Relaxed structures from a DFT study of gaseous AlBr; name: aluminium monobromide

They can include metastable forms and fragments. An ion may have rearranged or come apart. Learned potentials proposed many of the starting structures.

The neutral form of AlBr (1 Al and 1 Br atoms, singlet), relaxed in ωB97X-D3(BJ):
2
pbc="F F F"
Al 0.44 -0.666 -0.829
Br -0.44 0.666 0.829

The cation of AlBr (1 Al and 1 Br atoms, charge +1, doublet), relaxed in ωB97X-D3(BJ):
2
pbc="F F F"
Al 0.452 -0.61 -0.775
Br -0.452 0.61 0.775

The anion of AlBr (1 Al and 1 Br atoms, charge -1, doublet), relaxed in ωB97X-D3(BJ):
2
pbc="F F F"
Al 0.482 -0.725 -0.874
Br -0.482 0.725 0.874
